Relaxed point defects in TeSe6Cl2 (C2/c)

Each is one defect in a periodic cell, named by the atoms that it adds and removes. Nearby atoms may have rearranged, and its site needn't be the most stable one. Unless it was free, the lattice is the bulk crystal's, which may come from another functional.

One interstitial H atom (Cl12HSe36Te6, charge +1), loosely relaxed in r2SCAN+rVV10:
55
Lattice="0 10.6332 0 -8.5058 0 -9.3181 -10.1351 5.3166 9.9197" pbc="T T T"
Te -9.699 1.273 -7.311
Se -9.108 8.711 -6.36
Se -9.04 2.369 -5.066
Se -9.847 7.065 -4.846
Se -10.899 3.675 -4.568
Se -5.564 2.554 -4.386
Se -11.868 7.847 -4.106
Se -4.578 9.288 -4.122
Se -12.204 12.924 -3.206
Se -5.626 7.553 -2.957
Cl -3.007 4.438 -2.379
Te -5.48 4.073 -2.262
Cl -8.822 9.249 -2.264
Cl -7.914 3.576 -2.181
Cl -15.047 4.18 -2.143
Te -11.296 9.486 -2.144
Cl -13.792 9.575 -1.976
Se -11.089 12.791 -1.156
Se -4.5 7.269 -0.926
Se -4.807 2.265 -0.484
Se -0.591 6.963 -0.292
Se -10.97 7.877 -0.118
Se -17.218 13.3 -0.019
Se -11.797 3.956 0.175
Se -6.78 12.014 0.303
Se -13.047 7.135 0.506
Se -5.528 8.843 0.499
Se -1.729 3.313 0.578
Se -7.63 8.046 0.929
Se -13.886 13.957 0.893
Se -1.865 8.47 1.018
Se -18.04 8.864 0.988
Se -7.627 3.02 1.751
Se -13.915 8.872 1.836
Cl -3.423 11.349 2.545
Cl -11.135 11.975 2.519
Cl -16.414 5.608 2.739
Cl -4.925 6.148 2.74
Te -7.433 6.317 2.885
Te -13.555 12.276 2.855
H -16.265 14.96 2.929
Cl -9.894 6.614 3.002
Cl -16.049 12.788 3.139
Se -6.27 2.992 3.646
Se -12.642 8.893 3.784
Se -12.797 13.689 4.902
Se -6.892 7.82 4.953
Se -13.551 7.186 5.13
Se -7.338 12.086 5.088
Se -8.758 9.075 5.424
Se -9.404 13.038 5.384
Se -10.122 7.702 6.77
Te -9.023 14.866 7.235
Cl -11.508 14.969 7.494
Se -8.915 7.233 8.699

One interstitial H atom (Cl12HSe36Te6, atomic moments summing to 0.6 μB), loosely relaxed in r2SCAN+rVV10:
55
Lattice="0 10.6332 0 -8.5058 0 -9.3181 -10.1351 5.3166 9.9197" pbc="T T T"
Te -9.47 1.165 -7.359
Cl -6.934 1.118 -7.346
H -9.943 4.385 -7.253
Se -9.105 8.696 -6.125
Se -9.006 2.49 -5.191
Se -9.772 6.82 -4.856
Se -10.96 3.507 -4.501
Se -5.678 2.312 -4.292
Se -4.741 9.08 -4.242
Se -11.852 7.444 -4.093
Se -12.106 12.559 -3.191
Se -5.693 7.35 -2.978
Cl -3.043 4.233 -2.481
Cl -8.871 9.045 -2.284
Te -5.51 3.902 -2.221
Te -11.356 9.126 -2.146
Cl -7.947 3.45 -2.025
Cl -14.978 4.362 -1.988
Cl -13.849 9.155 -1.891
Se -10.966 12.449 -1.154
Se -4.484 7.17 -0.988
Se -4.746 2.279 -0.314
Se -0.525 7.303 -0.206
Se -10.924 7.567 -0.1
Se -11.763 3.565 0.19
Se -17.21 13.79 0.227
Se -5.452 8.781 0.442
Se -18.266 9.698 0.364
Se -6.666 11.893 0.442
Se -1.838 4.264 0.634
Se -12.973 6.787 0.58
Se -7.569 8.029 0.907
Se -13.844 13.502 0.876
Se -1.878 8.602 1.244
Se -7.645 2.86 1.847
Se -13.89 8.517 1.879
Cl -4.821 6.001 2.545
Cl -3.386 11.595 2.464
Te -7.333 6.198 2.767
Cl -11.026 11.797 2.766
Cl -9.798 6.447 2.948
Te -13.511 11.927 2.935
Cl -15.993 12.22 3.099
Se -6.296 2.972 3.754
Se -12.698 8.55 3.877
Se -6.819 7.581 4.916
Se -12.894 13.53 4.894
Se -13.686 6.878 5.216
Se -8.61 8.999 5.234
Se -7.397 12.224 5.319
Se -9.407 13.266 5.646
Se -10.213 7.829 6.471
Te -8.956 4.559 7.365
Cl -11.461 15.181 7.473
Se -9.322 7.658 8.654

One interstitial H atom (Cl12HSe36Te6, charge -1), loosely relaxed in r2SCAN+rVV10:
55
Lattice="0 10.6332 0 -8.5058 0 -9.3181 -10.1351 5.3166 9.9197" pbc="T T T"
Cl -7.052 0.606 -6.729
H -8.143 7.686 -6.52
Te -9.581 11.148 -6.533
Se -9.045 2.962 -5.51
Se -8.071 8.206 -5.129
Se -11.06 3.845 -4.804
Se -11.651 8.58 -4.567
Se -4.736 8.858 -4.561
Se -9.958 7.03 -4.393
Se -5.753 2.247 -4.152
Se -11.892 12.961 -3.218
Se -5.669 7.237 -3.085
Cl -2.563 3.662 -2.623
Te -5.013 3.867 -2.232
Cl -14.131 9.637 -2.172
Te -11.643 9.756 -2.222
Cl -9.121 9.81 -2.174
Cl -7.491 3.986 -1.916
Cl -15.278 4.412 -1.608
Se -4.391 7.297 -1.158
Se -10.65 13.151 -1.236
Se -16.946 7.848 -0.662
Se -11.262 7.874 -0.446
Se -4.511 2.26 -0.218
Se -0.092 3.181 0.076
Se -13.332 7.023 0.102
Se -5.53 8.949 0.122
Se -11.887 3.934 0.159
Se -1.229 1.128 0.271
Se -0.928 7.267 0.409
Se -7.653 8.126 0.375
Se -6.566 12.123 0.49
Se -17.506 13.465 0.542
Se -13.769 13.373 0.744
Se -2.321 8.898 1.352
Se -14.312 8.572 1.582
Se -7.479 3.224 1.782
Cl -4.969 6.313 2.355
Te -7.461 6.569 2.48
Cl -10.637 12.196 2.535
Cl -9.918 6.921 2.661
Te -13.087 11.799 2.705
Cl -3.589 11.512 2.869
Cl -15.575 11.601 2.915
Se -13.069 8.449 3.563
Se -6.319 3.364 3.809
Se -6.745 8.276 4.312
Se -12.804 13.398 4.753
Se -13.926 6.722 4.895
Se -8.714 9.183 5.105
Se -7.333 12.455 5.271
Se -9.416 13.302 5.736
Se -9.453 7.493 6.543
Cl -11.741 14.708 7.535
Te -9.269 14.996 7.736

One Te vacancy (Cl16Se48Te7), relaxed in r2SCAN+rVV10:
71
Lattice="-8.5058 0 -9.3181 -4.5843 -10.6332 -19.0373 4.5843 -10.6332 19.0373" pbc="T T T"
Se -11.092 -9.074 -20.467
Se -9.217 -12.393 -18.324
Cl -7.835 -8.988 -18.02
Se -6.309 -11.693 -16.218
Se -5.126 -7.947 -15.923
Cl -8.573 -14.567 -15.627
Cl -9.336 -4.274 -15.39
Se -7.141 -7.201 -15.154
Se -4.931 -11.613 -14.318
Se -8.25 -9.096 -14.26
Se -4.936 -13.822 -13.548
Se -6.99 -14.26 -12.593
Se -7.191 -9.569 -12.237
Se -7.668 -18.299 -11.352
Cl -5.002 -11.773 -10.565
Se -8.046 -8.047 -10.623
Te -7.257 -12.872 -10.411
Se -3.859 -7.78 -9.656
Se -4.085 -16.937 -9.633
Se -7.269 -2.272 -8.505
Se -6.111 -13.994 -8.361
Cl -6.984 -19.728 -8.241
Se -2.753 -12.538 -7.964
Se -2.509 -16.782 -7.919
Cl -7.807 -10.454 -7.93
Se -7.63 -15.486 -7.47
Se -2.913 -8.087 -7.546
Se -3.164 -18.517 -6.434
Se -4.187 -9.678 -6.358
Cl -5.823 -4.554 -6.258
Te -3.296 -4.57 -6.165
Se -5.292 -18.031 -5.773
Te -2.429 -13.981 -5.792
Se -6.114 -8.589 -5.724
Cl -4.844 -13.388 -5.395
Se -3.14 -2.872 -4.167
Se -1.549 -12.274 -3.968
Cl -3.072 -7.424 -3.801
Te -5.536 -6.879 -3.835
Te -5.174 -16.628 -3.558
Cl -2.667 -16.453 -3.538
Se -5.247 -2.28 -3.526
Se -3.448 -11.327 -3.047
Se -4.596 -13.1 -2.002
Se -5.98 -3.895 -1.919
Se -4.603 -18.471 -1.796
Se -5.421 -8.27 -1.635
Cl -1.51 -0.832 -1.433
Cl -0.815 -14.273 -0.959
Se -1.696 -8.577 -0.757
Se -0.976 -17.888 -0.741
Se -4.329 -3.871 -0.296
Se -4.016 -13.287 0.257
Se -0.924 -19.719 0.953
Cl -4.156 -9.411 1.249
Se -5.782 -12.217 1.397
Te -1.77 -10.146 1.357
Se -0.861 -2.833 1.525
Se -0.879 -14.125 2.631
Se -1.212 -8.495 3.323
Se -3.201 -7.598 4.072
Se -0.234 -13.296 4.715
Cl 0.487 -6.608 5.532
Cl 0.881 -17.116 5.735
Se -3.909 -8.96 5.836
Se -1.429 -14.589 6.276
Se -3.395 -13.435 6.568
Cl -0.437 -11.836 8.246
Te -2.9 -11.546 8.298
Se 0.946 -8.44 8.51
Se 0.979 -13.713 10.761

Sb in place of one Te atom (Cl12SbSe36Te5, charge -1), relaxed in r2SCAN+rVV10:
54
Lattice="0 10.6332 0 -8.5058 0 -9.3181 -10.1351 5.3166 9.9197" pbc="T T T"
Cl -6.804 1.33 -6.991
Sb -9.374 1.196 -6.92
Se -9.092 8.51 -5.946
Se -9.013 2.914 -4.963
Se -9.931 6.771 -4.593
Se -4.921 9.071 -4.556
Se -11.115 3.716 -4.419
Se -5.746 2.468 -4.147
Se -11.98 7.585 -3.921
Se -5.857 7.416 -3.171
Se -12.047 12.663 -3.089
Cl -2.718 4.19 -2.597
Cl -8.975 9.358 -2.33
Te -5.183 4.091 -2.164
Te -11.465 9.359 -2.081
Cl -15.16 4.133 -2.005
Cl -7.664 4.189 -1.789
Cl -13.953 9.397 -1.801
Se -4.563 7.428 -1.232
Se -10.799 12.664 -1.106
Se -17.042 7.417 -0.81
Se -4.637 2.398 -0.225
Se -10.982 7.801 -0.036
Se -0.646 6.821 0.078
Se -5.542 9.056 0.16
Se -17.257 13.123 0.219
Se -11.776 3.676 0.259
Se -6.705 12.174 0.321
Se -1.4 2.973 0.525
Se -13.016 6.886 0.522
Se -17.973 9.122 0.494
Se -7.615 8.191 0.642
Se -13.832 13.455 0.83
Se -1.8 8.403 1.387
Se -7.703 3.196 1.659
Se -14.037 8.527 1.852
Cl -4.77 6.44 2.415
Cl -3.45 11.712 2.52
Te -7.249 6.515 2.623
Cl -10.92 11.842 2.66
Cl -9.746 6.556 2.826
Te -13.418 11.843 2.848
Cl -15.908 11.853 3.052
Se -6.494 3.184 3.657
Se -12.837 8.534 3.856
Se -6.786 8.183 4.584
Se -12.997 13.537 4.795
Se -7.522 12.196 5.01
Se -13.837 6.887 5.199
Se -8.842 9.041 5.158
Se -9.577 13.072 5.563
Se -9.802 7.401 6.536
Te -9.15 14.744 7.528
Cl -11.648 14.728 7.686

Sb in place of one Te atom (Cl12SbSe36Te5, charge +1), loosely relaxed in r2SCAN+rVV10:
54
Lattice="0 10.6332 0 -8.5058 0 -9.3181 -10.1351 5.3166 9.9197" pbc="T T T"
Cl -7.083 0.736 -7.238
Sb -9.488 1.159 -6.897
Se -8.734 8.888 -5.919
Se -9.043 2.617 -4.791
Se -11.062 3.683 -4.523
Se -9.647 7.183 -4.536
Se -4.95 9.024 -4.546
Se -5.683 2.318 -4.234
Se -11.76 7.918 -4.076
Se -5.933 7.347 -3.219
Se -12.226 12.892 -3.065
Cl -2.745 3.919 -2.437
Te -5.235 3.958 -2.24
Te -11.444 9.575 -2.057
Cl -8.942 9.657 -2.124
Cl -7.724 3.982 -2.025
Cl -13.933 9.513 -1.958
Cl -15.189 4.174 -1.901
Se -4.644 7.327 -1.28
Se -10.951 12.826 -1.1
Se -16.903 7.536 -0.794
Se -4.802 2.271 -0.284
Se -11.076 7.883 -0.092
Se -0.809 7.194 0.141
Se -5.569 9.019 0.066
Se -17.344 13.212 0.207
Se -1.429 2.652 0.349
Se -11.875 3.815 0.315
Se -13.128 6.963 0.358
Se -6.862 12.121 0.355
Se -7.628 8.193 0.661
Se -18.031 8.993 0.661
Se -13.905 13.557 0.929
Se -1.677 8.899 1.553
Se -7.716 3.183 1.74
Se -14.16 8.513 1.802
Cl -4.671 6.538 2.451
Te -7.188 6.542 2.632
Cl -10.948 11.905 2.639
Cl -9.666 6.591 2.836
Cl -3.387 11.4 2.765
Te -13.426 11.86 2.847
Cl -15.946 11.859 2.998
Se -6.411 3.164 3.672
Se -12.843 8.472 3.725
Se -6.703 8.201 4.581
Se -13.019 13.488 4.847
Se -13.77 6.792 5.082
Se -7.488 12.254 5.094
Se -8.729 9.119 5.169
Se -9.531 13.205 5.527
Se -9.685 7.501 6.568
Te -9.173 14.874 7.513
Cl -11.675 14.943 7.608

Sb in place of one Te atom (Cl12SbSe36Te5, atomic moments summing to 0.7 μB), relaxed in r2SCAN+rVV10:
54
Lattice="0 10.6332 0 -8.5058 0 -9.3181 -10.1351 5.3166 9.9197" pbc="T T T"
Cl -6.876 1.456 -7.166
Sb -9.432 1.179 -7.118
Se -9.15 8.596 -6.093
Se -9.04 3.046 -5.254
Se -9.891 6.851 -4.693
Se -11.085 3.763 -4.454
Se -4.866 9.017 -4.483
Se -5.801 2.391 -4.126
Se -11.955 7.586 -4.005
Se -11.922 12.603 -3.21
Se -5.667 7.3 -3.1
Cl -2.826 4.123 -2.453
Cl -8.979 9.324 -2.345
Te -5.301 3.978 -2.117
Te -11.469 9.322 -2.121
Cl -7.782 3.859 -1.852
Cl -15.044 4.142 -1.945
Cl -13.965 9.317 -1.876
Se -10.747 12.661 -1.184
Se -4.44 7.325 -1.115
Se -4.637 2.285 -0.238
Se -0.682 7.001 -0.085
Se -10.991 7.783 -0.071
Se -11.819 3.648 0.129
Se -5.519 8.91 0.269
Se -17.29 13.343 0.279
Se -13.03 6.882 0.485
Se -18.072 9.325 0.471
Se -6.647 12.031 0.47
Se -7.605 8.067 0.67
Se -13.813 13.307 0.733
Se -1.463 3.397 0.769
Se -1.934 8.466 1.297
Se -7.576 3.092 1.792
Se -14.06 8.538 1.792
Cl -4.904 6.234 2.542
Cl -3.435 11.721 2.6
Te -7.404 6.415 2.696
Cl -10.826 11.983 2.653
Te -13.311 11.861 2.848
Cl -9.879 6.676 2.868
Cl -15.82 11.823 3.025
Se -6.379 3.147 3.798
Se -12.919 8.534 3.832
Se -6.852 8.007 4.691
Se -12.924 13.613 4.743
Se -13.896 6.862 5.153
Se -8.821 9.067 5.243
Se -7.425 12.183 5.17
Se -9.479 13.114 5.622
Se -10.012 7.54 6.566
Te -9.039 14.878 7.49
Cl -11.54 14.968 7.602
Se -8.834 7.445 8.597

S in place of one Cl atom (Cl11SSe36Te6, charge +1), relaxed in r2SCAN+rVV10:
54
Lattice="0 10.6332 0 -8.5058 0 -9.3181 -10.1351 5.3166 9.9197" pbc="T T T"
Se -10.004 8.756 -7.776
Te -9.239 1.688 -6.534
S -6.807 2.888 -6.13
Se -8.844 8.711 -5.749
Se -4.997 8.659 -4.776
Se -9.472 3.506 -4.683
Se -6.149 1.706 -4.456
Se -9.86 7.026 -4.471
Se -11.679 3.991 -4.29
Se -11.857 7.934 -3.783
Se -6.134 7.064 -3.443
Cl -2.862 3.806 -2.869
Se -12.369 12.888 -2.835
Te -5.359 3.87 -2.595
Cl -8.724 9.546 -2.165
Te -11.236 9.692 -1.98
Cl -15.351 4.335 -1.909
Cl -7.665 4.194 -1.786
Cl -13.728 9.799 -1.785
Se -4.687 6.833 -1.628
Se -10.795 12.917 -1.131
Se -16.823 7.543 -0.776
Se -4.739 2.199 -0.737
Se -5.404 8.467 -0.046
Se -17.258 13.064 0.068
Se -0.652 6.995 0.247
Se -10.914 8.235 0.155
Se -6.703 12.039 0.187
Se -12.809 6.944 0.256
Se -11.714 3.777 0.456
Se -17.827 9.226 0.542
Se -1.198 3 0.589
Se -7.498 7.834 0.596
Se -13.743 13.464 0.9
Se -14.354 8.161 1.528
Se -7.43 3.119 1.623
Cl -10.806 11.826 2.638
Cl -3.114 11.831 2.603
Cl -4.713 6.388 2.704
Cl -15.778 11.551 2.73
Te -13.281 11.605 2.679
Te -7.195 6.43 2.802
Cl -9.686 6.653 2.846
Se -6.276 2.947 3.646
Se -13.36 8.228 3.661
Se -6.755 8.281 4.601
Se -14.043 6.345 4.804
Se -13.057 13.066 4.845
Se -7.641 12.25 5.025
Se -8.813 9.1 5.202
Se -9.587 13.421 5.365
Se -9.679 7.463 6.649
Te -9.328 14.82 7.552
Cl -11.834 14.596 7.654

S in place of one Cl atom (Cl11SSe36Te6, charge -1), loosely relaxed in r2SCAN+rVV10:
54
Lattice="0 10.6332 0 -8.5058 0 -9.3181 -10.1351 5.3166 9.9197" pbc="T T T"
S -7.111 0.848 -6.727
Te -9.286 1.441 -6.303
Se -8.853 8.661 -5.952
Se -8.866 3.732 -5.042
Se -5.009 8.814 -4.709
Se -9.926 7.07 -4.575
Se -11.133 4.081 -4.545
Se -5.934 2.228 -4.236
Se -11.935 8.039 -4.021
Se -6.034 7.187 -3.335
Se -11.804 12.887 -3.246
Cl -2.588 3.434 -2.576
Te -5.056 3.78 -2.252
Cl -8.948 9.57 -2.227
Te -11.443 9.679 -2.067
Cl -13.943 9.762 -1.925
Cl -7.473 4.2 -1.76
Cl -15.285 4.291 -1.796
Se -4.787 7.207 -1.369
Se -10.648 13.06 -1.205
Se -16.871 7.471 -0.518
Se -4.634 2.045 -0.32
Se -11.133 8.016 -0.058
Se -5.679 8.898 0.007
Se -17.254 12.868 0.088
Se -11.868 3.883 0.163
Se -0.684 6.803 0.186
Se -13.178 7.019 0.24
Se -6.754 12.134 0.395
Se -7.733 8.082 0.622
Se -1.428 2.493 0.693
Se -18.143 8.981 0.773
Se -13.804 13.425 0.767
Se -1.592 8.621 1.39
Se -14.336 8.512 1.652
Se -7.373 3.311 1.757
Cl -3.499 11.089 2.017
Cl -4.862 6.566 2.527
Cl -10.72 12.17 2.552
Te -7.345 6.602 2.743
Te -13.185 11.788 2.709
Cl -9.833 6.794 2.92
Cl -15.669 11.553 2.855
Se -13.146 8.415 3.665
Se -6.216 3.137 3.776
Se -6.783 8.387 4.566
Se -13.024 13.345 4.809
Se -14.079 6.661 4.907
Se -7.545 12.346 5.106
Se -8.803 9.117 5.388
Se -9.516 13.472 5.438
Se -9.529 7.367 6.773
Cl -11.768 14.57 7.723
Te -9.278 14.767 7.697

As in place of one Se atom (AsCl12Se35Te6, charge -1), loosely relaxed in r2SCAN+rVV10:
54
Lattice="0 10.6332 0 -8.5058 0 -9.3181 -10.1351 5.3166 9.9197" pbc="T T T"
Cl -6.978 1.202 -7.086
Te -9.468 1.169 -6.917
Se -8.912 8.523 -5.893
Se -9.151 2.809 -4.903
Se -9.884 6.878 -4.533
Se -4.885 9.058 -4.539
Se -11.229 3.667 -4.421
Se -5.689 2.405 -4.193
Se -11.906 7.792 -3.923
Se -5.951 7.459 -3.183
Se -12.206 12.753 -2.947
Cl -2.745 4.059 -2.426
Te -5.25 4.107 -2.267
Cl -8.907 9.493 -2.289
Cl -15.216 4.252 -2.225
Cl -7.737 4.162 -2.075
Te -11.392 9.474 -1.972
Cl -13.895 9.408 -1.726
Se -4.651 7.383 -1.246
Se -10.814 12.765 -1.047
Se -16.965 7.407 -0.855
Se -4.866 2.519 -0.224
Se -10.86 7.793 -0.047
Se -0.473 6.863 0.087
Se -5.533 9.063 0.143
Se -6.907 12.204 0.234
Se -17.088 13.15 0.168
Se -1.374 2.849 0.437
As -11.559 3.878 0.406
Se -12.846 6.781 0.539
Se -17.953 9.04 0.523
Se -7.602 8.236 0.699
Se -13.704 13.845 0.876
Se -1.576 8.469 1.399
Se -8.015 3.119 1.628
Se -13.959 8.492 1.809
Cl -4.662 6.532 2.429
Cl -3.469 11.755 2.514
Te -7.158 6.524 2.632
Cl -11.046 11.775 2.66
Te -13.558 11.883 2.721
Cl -9.635 6.486 2.893
Cl -16.05 11.913 3.036
Se -6.68 3.21 3.545
Se -12.785 8.537 3.82
Se -6.733 8.169 4.624
Se -13.04 13.355 4.824
Se -7.564 12.187 4.964
Se -13.761 6.864 5.149
Se -8.787 9.059 5.143
Se -9.634 12.984 5.573
Se -9.756 7.42 6.525
Te -9.159 14.723 7.464
Cl -11.661 14.647 7.741

As in place of one Se atom (AsCl12Se35Te6, charge +1), relaxed in r2SCAN+rVV10:
54
Lattice="0 10.6332 0 -8.5058 0 -9.3181 -10.1351 5.3166 9.9197" pbc="T T T"
Se -9.743 8.394 -7.747
Cl -7.412 1.033 -6.511
Te -9.909 1.158 -6.483
Se -8.616 8.46 -5.708
Se -9.362 2.878 -4.594
Se -9.876 7.077 -4.262
Se -5.781 2.707 -4.138
Se -11.858 8.195 -3.959
Se -11.304 3.935 -3.931
Se -5.993 7.807 -3.643
Cl -2.534 3.928 -2.553
Te -4.953 4.478 -2.423
Cl -7.446 4.766 -2.291
Cl -9.086 9.903 -2.203
Cl -15.351 3.893 -2.057
Se -12.168 13.343 -2.147
Te -11.549 9.747 -1.871
Cl -14.041 9.566 -1.611
Se -4.945 7.845 -1.537
Se -10.39 3.299 -0.63
Se -17.039 6.92 -0.636
Se -4.811 3.004 -0.263
Se -5.797 9.631 -0.283
Se -11.043 7.899 -0.07
Se -17.107 12.641 -0.011
Se -6.914 2.195 0.095
Se -12.861 6.509 0.072
Se -0.421 6.569 0.338
Se -7.758 8.826 0.615
Se -1.486 2.607 0.654
Se -18.006 8.596 0.704
Se -13.534 13.046 0.905
Se -7.941 3.879 1.406
As -11.22 13.546 1.539
Se -14.332 7.598 1.566
Cl -10.589 11.33 1.916
Cl -4.61 7.582 2.287
Te -13.522 10.99 2.443
Te -7.042 7.181 2.516
Cl -9.532 6.908 2.754
Cl -15.844 10.96 2.753
Cl -3.846 12.251 2.804
Se -6.776 3.815 3.442
Se -13.01 7.861 3.51
Se -7.299 12.403 4.438
Se -6.769 8.567 4.719
Se -12.946 12.183 4.707
Se -14.484 13.918 4.798
Se -9.44 12.727 5.221
Se -14.097 6.733 5.267
Se -8.865 9.017 5.556
Se -9.618 7.068 6.611
Cl -11.732 13.636 7.439
Te -9.309 14.218 7.363

As in place of one Se atom (AsCl12Se35Te6, atomic moments summing to 0.6 μB), relaxed in r2SCAN+rVV10:
54
Lattice="0 10.6332 0 -8.5058 0 -9.3181 -10.1351 5.3166 9.9197" pbc="T T T"
Se -9.803 8.607 -7.786
Cl -7.252 1.102 -6.82
Te -9.741 1.287 -6.658
Se -8.628 8.554 -5.771
Se -4.843 8.953 -4.791
Se -9.133 2.917 -4.71
Se -9.832 7.023 -4.442
Se -5.6 2.498 -4.212
Se -11.831 8.08 -4.059
Se -11.106 3.856 -3.986
Se -6.163 7.607 -3.379
Cl -2.567 4.086 -2.495
Se -12.044 12.9 -2.53
Te -5.044 4.305 -2.408
Cl -15.228 3.964 -2.237
Cl -7.541 4.449 -2.218
Cl -9.031 9.647 -2.144
Te -11.503 9.506 -1.89
Cl -13.999 9.297 -1.713
Se -4.907 7.536 -1.409
Se -17.109 7.218 -0.75
Se -10.544 12.79 -0.733
Se -4.8 2.788 -0.289
Se -10.92 7.626 -0.171
Se -5.641 9.288 -0.034
Se -6.837 12.431 0.013
Se -17.116 12.938 0.017
Se -0.495 6.85 0.204
Se -12.921 6.628 0.377
Se -1.45 2.887 0.603
Se -17.983 8.906 0.64
Se -7.655 8.533 0.798
As -11.485 3.649 0.884
Se -13.737 13.564 0.931
Se -8.032 3.337 1.358
Se -13.995 8.211 1.756
Cl -4.537 6.885 2.294
Te -7.017 6.662 2.501
Cl -10.997 11.462 2.645
Te -13.548 11.608 2.631
Cl -9.497 6.502 2.762
Cl -3.696 12.276 2.776
Cl -16.005 11.619 2.91
Se -6.849 3.332 3.365
Se -12.719 8.352 3.705
Se -6.667 7.993 4.72
Se -7.633 12.171 4.656
Se -13.083 13.024 4.786
Se -13.715 6.837 5.206
Se -8.688 8.946 5.242
Se -9.689 12.888 5.398
Se -9.786 7.34 6.56
Te -9.197 14.538 7.362
Cl -11.688 14.432 7.621

Nb in place of one Se atom (Cl12NbSe35Te6, charge +1), loosely relaxed in r2SCAN+rVV10:
54
Lattice="0 10.6332 0 -8.5058 0 -9.3181 -10.1351 5.3166 9.9197" pbc="T T T"
Se -9.751 8.05 -7.695
Cl -7.433 0.747 -6.829
Te -9.91 11.359 -6.782
Se -8.559 7.914 -5.668
Se -9.448 2.706 -5.151
Se -4.389 8.733 -4.677
Se -11.486 3.635 -4.599
Se -5.429 2.307 -4.304
Se -10.168 7.208 -4.119
Se -11.529 9.065 -3.883
Se -6.154 8.209 -3.274
Cl -7.521 4.516 -2.99
Te -5.051 4.367 -2.731
Se -12.067 2.857 -2.477
Cl -2.603 3.998 -2.416
Cl -15.463 14.124 -2.161
Cl -8.624 10.184 -1.894
Te -11.065 10.105 -1.48
Se -10.533 4.14 -1.19
Se -5.234 7.556 -1.207
Cl -13.569 9.885 -1.091
Se -16.932 6.915 -0.834
Se -5.095 3.069 -0.439
Se -7.285 2.528 -0.094
Se -10.389 8.024 -0.09
Se -17.243 12.256 -0.058
Se -5.065 9.41 0.233
Se -1.624 2.011 0.252
Se -0.59 6.244 0.267
Se -12.264 6.612 0.253
Se -18.253 8.362 0.485
Se -13.676 14.486 1.065
Nb -11.387 4.067 1.201
Se -8.093 4.295 1.254
Se -7.052 9.473 1.402
Cl -10.864 12.427 1.684
Se -13.696 7.767 1.804
Te -13.84 11.39 2.433
Cl -4.777 6.732 2.489
Cl -3.911 11.677 2.499
Cl -15.973 10.337 2.589
Cl -10.807 5.131 3.2
Te -6.843 7.599 3.25
Se -7.089 3.863 3.341
Se -12.572 8.202 3.769
Se -7.817 12.443 4.187
Se -13.441 11.961 4.804
Se -9.866 12.744 5.202
Se -13.495 6.685 5.337
Se -6.221 8.74 5.446
Se -8.599 8.937 5.379
Se -9.381 6.924 6.369
Te -9.424 14.013 7.442
Cl -11.866 13.651 7.681

Nb in place of one Se atom (Cl12NbSe35Te6, charge -1), loosely relaxed in r2SCAN+rVV10:
54
Lattice="0 10.6332 0 -8.5058 0 -9.3181 -10.1351 5.3166 9.9197" pbc="T T T"
Cl -6.764 1.966 -6.812
Te -9.169 1.428 -6.554
Se -9.133 8.492 -5.843
Se -5.244 9.633 -5.611
Se -9.056 3.209 -4.607
Se -5.737 7.63 -4.403
Se -10.167 7.107 -4.228
Se -5.535 3.614 -4.048
Se -11.145 3.72 -3.779
Se -11.863 8.321 -3.254
Se -4.13 7.536 -2.766
Cl -8.788 10.249 -2.773
Se -11.828 12.83 -2.114
Cl -2.604 4.32 -1.98
Cl -15.236 13.926 -1.834
Te -5.072 4.521 -1.646
Cl -7.605 4.572 -1.477
Te -10.77 9.723 -1.317
Se -4.813 8.963 -0.944
Cl -13.289 9.732 -0.769
Se -7.054 8.541 -0.706
Se -4.647 2.326 -0.301
Se -10.582 13.162 -0.152
Se -10.145 7.596 0.051
Se -1.188 6.884 0.162
Se -18.062 8.978 0.191
Se -13.152 5.353 0.286
Se -6.698 12.073 0.28
Se -17.632 12.771 0.403
Se -1.278 2.678 0.541
Te -7.708 6.744 1.056
Se -14.201 12.891 1.203
Cl -5.31 6.088 1.441
Se -1.987 8.6 1.595
Nb -12.165 14.395 1.609
Se -7.725 2.98 1.726
Se -13.085 8.898 2.261
Cl -10.298 4.87 2.659
Cl -16.274 10.732 2.816
Cl -3.149 11.875 2.881
Cl -11.318 12.06 2.941
Te -13.884 11.247 3.079
Se -7.111 7.869 3.418
Se -6.729 2.9 3.831
Se -13.071 14.948 4.111
Se -12.306 8.429 4.4
Se -8.929 8.691 4.583
Se -8.003 11.961 5.035
Se -14.092 7.307 5.486
Se -9.899 13.085 5.705
Se -9.671 7.082 6.176
Te -9.12 14.516 7.752
Cl -11.566 15.067 7.923
Se -8.416 7.446 8.136

Zr in place of one Se atom (Cl12Se35Te6Zr), loosely relaxed in r2SCAN+rVV10:
54
Lattice="0 10.6332 0 -8.5058 0 -9.3181 -10.1351 5.3166 9.9197" pbc="T T T"
Se -9.839 8.376 -7.87
Te -10.091 11.635 -6.658
Cl -7.634 1.188 -6.612
Se -8.922 8.143 -5.724
Se -10.072 3.176 -5.155
Se -5.86 2.9 -4.491
Se -10.81 7.649 -4.426
Se -4.579 1.016 -4.279
Se -12.149 3.403 -4.239
Se -11.71 9.72 -3.917
Se -6.072 7.962 -3.585
Cl -8.512 11.094 -3.049
Cl -2.657 3.761 -2.631
Te -5.073 4.487 -2.586
Cl -7.517 4.947 -2.417
Se -12.139 13.001 -2.087
Cl -15.241 14.306 -2.004
Te -10.427 10.306 -1.676
Se -5.182 7.908 -1.383
Se -9.356 7.993 -1.425
Se -10.263 3.43 -1.128
Se -4.978 2.794 -0.594
Se -16.947 7.022 -0.6
Cl -12.643 9.686 -0.462
Se -6.171 9.708 -0.318
Se -7.163 2.257 -0.182
Se -17.156 12.501 0.03
Se -0.571 6.522 0.214
Se -1.718 2.144 0.305
Se -18.356 8.517 0.544
Se -8.2 8.815 0.529
Se -12.916 5.352 0.641
Se -7.901 4.065 1.151
Zr -10.877 3.678 1.421
Se -13.429 13.772 1.533
Se -13.363 7.158 2.213
Cl -10.446 12.019 2.151
Cl -15.653 10.315 2.293
Cl -5.017 7.266 2.363
Cl -4.089 11.66 2.353
Te -13.343 10.895 2.532
Cl -10.161 5.325 2.994
Se -6.801 3.875 3.246
Te -7.06 8.002 3.375
Se -7.357 12.504 4.284
Se -12.748 6.751 4.377
Se -13.305 11.71 4.904
Se -14.44 13.82 4.938
Se -9.45 12.803 5.241
Se -6.452 9.111 5.637
Se -8.801 9.096 5.72
Se -9.325 6.944 6.564
Te -9.21 14.202 7.429
Cl -11.67 13.846 7.478
